Relaxed surfaces of RhSnBr5 (P21)

Miller indices refer to the conventional cell with roughly a = 7.3 Å, b = 7.2 Å, c = 9.4 Å, beta = 106.0°. A slab's termination, or an adsorbate's site, needn't be the most stable one. Unless it was free, the lattice is the bulk crystal's, which may come from another functional.

A (001) slab (20 Br, 4 Rh and 4 Sn atoms), relaxed in r2SCAN:
28
Lattice="7.1941 0 0 0 7.3324 0 0 0 32.205" pbc="T T F"
Br 0.017 0.493 7.17
Br 7.192 4.149 8.556
Br 4.028 6.404 9.013
Sn 6.613 6.487 9.165
Br 1.784 1.499 10.594
Br 5.359 1.725 11.184
Rh 3.566 0.022 11.498
Rh 7.164 0.037 11.491
Br 1.762 5.666 11.806
Br 5.382 5.894 12.397
Sn 3.013 0.916 13.819
Br 0.428 0.988 13.968
Br 3.594 3.264 14.392
Br 3.625 6.947 15.837
Br 0.028 5.007 16.368
Br 7.191 1.357 17.813
Br 4.025 3.634 18.237
Sn 6.61 3.705 18.386
Br 1.784 6.06 19.808
Br 5.359 6.287 20.399
Rh 3.567 4.584 20.714
Rh 7.164 4.599 20.707
Br 1.762 2.896 21.021
Br 5.381 3.122 21.611
Sn 3.016 5.467 23.04
Br 0.431 5.549 23.192
Br 3.595 0.472 23.649
Br 3.614 4.128 25.035

A (10-1) slab (20 Br, 4 Rh and 4 Sn atoms), relaxed in r2SCAN:
28
Lattice="7.1941 0 0 0 10.2701 0 0 0 25.4869" pbc="T T F"
Br 3.537 6.498 7.19
Br 1.764 0.348 7.826
Br 0.015 3.887 7.754
Br 5.38 9.972 7.785
Sn 3.006 7.711 9.284
Br 0.424 7.536 9.368
Rh 3.566 10.189 9.486
Rh 7.164 10.19 9.505
Sn 6.614 2.408 9.652
Br 4.028 2.563 9.662
Br 3.66 6.141 11.096
Br 1.785 0.134 11.203
Br 5.358 9.769 11.166
Br 0.032 3.689 11.684
Br 3.629 3.282 13.802
Br 5.382 6.837 14.284
Br 1.761 7.472 14.32
Br 0.063 0.83 14.391
Br 0.431 4.408 15.825
Sn 3.017 4.563 15.835
Rh 3.566 7.051 15.982
Rh 7.163 7.052 16.001
Br 4.021 9.705 16.119
Sn 6.603 9.53 16.203
Br 3.612 3.084 17.733
Br 5.361 6.623 17.661
Br 1.783 7.269 17.702
Br 7.134 0.473 18.297

A (100) slab (20 Br, 4 Rh and 4 Sn atoms), relaxed in r2SCAN:
28
Lattice="7.1941 0 0 0 9.5641 0 0 0 29.2554" pbc="T T F"
Br 0.031 1.791 7.144
Br 4.029 2.055 9.417
Sn 6.613 1.931 9.54
Br 1.763 8.73 9.574
Br 5.375 8.229 9.98
Br 0.007 4.238 10.233
Rh 3.564 9.541 11.088
Rh 7.161 9.551 11.098
Br 3.593 5.283 11.976
Br 1.78 1.294 12.208
Br 5.358 0.804 12.608
Sn 3.01 7.596 12.639
Br 0.426 7.495 12.775
Br 0.025 3.907 14.211
Br 3.622 7.735 15.044
Br 4.023 4.147 16.48
Br 1.761 1.275 16.648
Sn 6.607 4.046 16.617
Br 5.377 0.784 17.047
Br 7.19 6.36 17.28
Rh 3.564 2.091 18.158
Rh 7.161 2.102 18.167
Br 3.604 7.404 19.022
Br 1.777 3.414 19.275
Sn 3.016 0.148 19.715
Br 5.36 2.912 19.681
Br 0.432 0.024 19.838
Br 3.629 0.287 22.111

A (10-2) slab (30 Br, 6 Rh and 6 Sn atoms), relaxed in r2SCAN:
42
Lattice="7.1941 0 0 0 15.0667 0 0 0 30.6323" pbc="T T F"
Br 3.547 6.962 7.144
Br 5.38 9.776 9.239
Br 0.432 6.885 9.542
Sn 3.014 7.079 9.56
Br 1.767 10.332 9.565
Br 3.647 4.852 10.462
Rh 3.568 9.202 10.857
Rh 7.165 9.196 10.871
Br 0.012 13.523 11.068
Br 3.587 1.1 11.628
Sn 6.615 11.356 12.111
Br 5.361 8.07 12.166
Br 4.03 11.487 12.2
Br 1.784 8.62 12.484
Br 5.38 4.02 13.697
Br 0.423 1.136 13.985
Sn 3.007 1.303 14.027
Br 1.756 4.567 14.018
Br 0.041 11.596 14.498
Br 3.619 14.162 14.991
Rh 3.563 3.437 15.306
Rh 7.16 3.427 15.326
Br 0.022 7.769 15.641
Br 3.638 10.335 16.134
Br 5.353 2.298 16.615
Sn 6.604 5.561 16.605
Br 4.02 5.728 16.647
Br 1.783 2.844 16.936
Br 5.381 13.311 18.148
Br 0.433 10.444 18.433
Sn 3.018 10.576 18.521
Br 1.764 13.861 18.467
Br 7.184 5.765 19.004
Br 3.609 8.408 19.565
Rh 3.568 12.735 19.762
Rh 7.166 12.73 19.776
Br 0.05 2.012 20.17
Br 5.364 11.6 21.067
Sn 6.611 14.852 21.072
Br 4.029 15.047 21.091
Br 1.783 12.155 21.393
Br 7.144 14.97 23.488
